Relaxed point defects in Fe2Pd5 (I4/mmm)

Each is one defect in a periodic cell, named by the atoms that it adds and removes. Nearby atoms may have rearranged, and its site needn't be the most stable one. Unless it was free, the lattice is the bulk crystal's, which may come from another functional.

One Fe vacancy (Fe23Pd60, net moment 92.8 μB), relaxed in r2SCAN:
83
Lattice="5.4765 8.2148 0 5.4765 -8.2148 0 -1.3691 4.1074 -13.313" pbc="T T T"
Pd 4.107 -4.108 -13.294
Pd 4.107 -1.373 -13.303
Pd 1.365 1.372 -13.297
Pd 4.107 1.37 -13.3
Pd 6.85 1.372 -13.298
Pd 1.363 4.107 -13.303
Pd 4.107 4.108 -13.304
Pd 6.853 4.107 -13.303
Pd 1.365 6.844 -13.298
Pd 4.107 6.846 -13.301
Pd 6.85 6.843 -13.297
Pd 4.107 9.587 -13.303
Pd 2.726 2.746 -11.254
Pd 5.488 2.746 -11.254
Pd 2.726 5.471 -11.255
Pd 5.488 5.471 -11.255
Pd 5.457 -2.753 -11.233
Pd 2.745 -0.003 -11.249
Pd 5.469 -0.003 -11.249
Pd -0.02 2.754 -11.231
Pd 8.233 2.754 -11.231
Pd 8.233 5.462 -11.233
Pd 2.744 8.218 -11.249
Pd 5.469 8.219 -11.249
Fe 4.108 -1.425 -9.487
Fe 6.849 -1.358 -9.484
Fe 1.374 1.357 -9.484
Fe 4.108 1.419 -9.485
Fe 6.84 1.357 -9.484
Fe 1.286 4.108 -9.486
Fe 4.107 4.11 -9.484
Fe 6.928 4.109 -9.487
Fe 4.107 6.795 -9.485
Fe 6.842 6.857 -9.484
Fe 4.106 9.638 -9.487
Pd 2.755 -2.751 -7.725
Pd 5.46 -2.751 -7.725
Pd 2.746 -0.002 -7.713
Pd 5.47 -0.002 -7.712
Pd 8.221 0.001 -7.712
Pd -0.016 2.75 -7.726
Pd 2.728 2.745 -7.706
Pd 5.487 2.745 -7.706
Pd 8.231 2.75 -7.726
Pd 2.727 5.469 -7.704
Pd 5.488 5.469 -7.705
Pd 5.471 8.216 -7.712
Pd 4.108 -4.107 -5.643
Pd 4.107 -1.367 -5.627
Pd 6.84 -1.374 -5.637
Pd 1.364 1.375 -5.639
Pd 4.107 1.372 -5.633
Pd 6.851 1.374 -5.638
Pd 9.584 1.368 -5.629
Pd 1.363 4.107 -5.624
Pd 4.108 4.108 -5.625
Pd 6.85 4.107 -5.623
Pd 4.107 6.843 -5.632
Pd 6.851 6.841 -5.637
Fe 5.473 -5.48 -3.831
Fe 2.743 -2.739 -3.83
Fe 5.473 -2.734 -3.828
Fe 2.729 0.008 -3.837
Fe 5.485 0.008 -3.837
Fe 8.207 -0.005 -3.837
Fe 2.735 2.735 -3.832
Fe 5.48 2.73 -3.83
Fe 8.219 2.737 -3.83
Fe 2.734 5.478 -3.832
Fe 5.48 5.481 -3.833
Fe 5.485 8.209 -3.836
Pd 4.107 -4.106 -2.037
Pd 6.848 -4.106 -2.04
Pd 1.371 -1.37 -2.041
Pd 4.107 -1.365 -2.045
Pd 6.845 -1.369 -2.039
Pd 1.368 1.37 -2.04
Pd 4.107 1.368 -2.043
Pd 6.849 1.369 -2.038
Pd 9.585 1.366 -2.047
Pd 4.107 4.105 -2.042
Pd 6.848 4.105 -2.041
Pd 4.108 6.845 -2.047

One Pd vacancy (Fe24Pd59, net moment 95.6 μB), relaxed in r2SCAN:
83
Lattice="5.4765 8.2148 0 5.4765 -8.2148 0 -1.3691 4.1074 -13.313" pbc="T T T"
Pd 5.466 -2.746 -11.294
Pd 2.739 -0.002 -11.273
Pd 5.475 -0.002 -11.274
Pd -0.01 2.748 -11.294
Pd 2.732 2.739 -11.274
Pd 5.481 2.74 -11.274
Pd 8.224 2.747 -11.294
Pd 2.732 5.476 -11.274
Pd 5.481 5.476 -11.274
Pd 8.224 5.468 -11.294
Pd 2.739 8.218 -11.273
Pd 5.475 8.218 -11.272
Fe 4.107 -4.107 -9.498
Fe 4.108 -1.38 -9.493
Fe 6.83 -1.385 -9.499
Fe 1.356 1.386 -9.499
Fe 4.108 1.375 -9.49
Fe 6.859 1.385 -9.499
Fe 1.356 4.108 -9.492
Fe 4.107 4.106 -9.49
Fe 6.859 4.107 -9.492
Fe 4.106 6.839 -9.491
Fe 6.861 6.829 -9.499
Fe 4.106 9.595 -9.494
Pd 2.741 -2.74 -7.689
Pd 5.475 -2.739 -7.688
Pd 2.737 0.001 -7.703
Pd 5.478 0.001 -7.7
Pd 8.213 -0.001 -7.703
Pd -0.002 2.741 -7.69
Pd 2.737 2.739 -7.694
Pd 5.479 2.739 -7.694
Pd 8.217 2.739 -7.689
Pd 2.736 5.475 -7.695
Pd 5.479 5.474 -7.696
Pd 5.478 8.214 -7.706
Pd 4.106 -4.106 -5.607
Pd 4.105 -1.366 -5.617
Pd 6.847 -1.367 -5.618
Pd 1.367 1.368 -5.624
Pd 4.105 1.368 -5.619
Pd 6.847 1.368 -5.619
Pd 9.586 1.366 -5.623
Pd 1.37 4.109 -5.61
Pd 4.106 4.106 -5.613
Pd 6.846 4.107 -5.61
Pd 4.109 6.847 -5.625
Pd 6.843 6.847 -5.624
Fe 5.478 -5.488 -3.819
Fe 2.723 -2.721 -3.814
Fe 5.478 -2.731 -3.822
Fe 2.725 0.001 -3.821
Fe 5.477 0.001 -3.823
Fe 8.227 -0.001 -3.821
Fe 2.725 2.722 -3.814
Fe 5.476 2.732 -3.823
Fe 8.228 2.721 -3.814
Fe 2.754 5.493 -3.814
Fe 5.476 5.487 -3.82
Fe 5.477 8.214 -3.815
Pd 4.109 -4.111 -2.041
Pd 6.845 -4.11 -2.04
Pd 1.36 -1.361 -2.019
Pd 4.103 -1.368 -2.039
Pd 6.852 -1.368 -2.039
Pd 1.36 1.36 -2.019
Pd 4.103 1.368 -2.039
Pd 6.851 1.368 -2.039
Pd 9.594 1.359 -2.019
Pd 4.109 4.109 -2.039
Pd 6.844 4.11 -2.04
Pd 4.118 6.854 -2.019
Pd 5.476 -5.521 0
Pd 2.732 -2.733 0
Pd 5.476 -2.745 0
Pd 8.221 -2.733 0
Pd 2.707 0 0
Pd 5.477 0 0
Pd 8.246 0 0
Pd 2.732 2.733 0
Pd 5.477 2.745 0
Pd 8.221 2.733 0
Pd 5.477 5.521 0
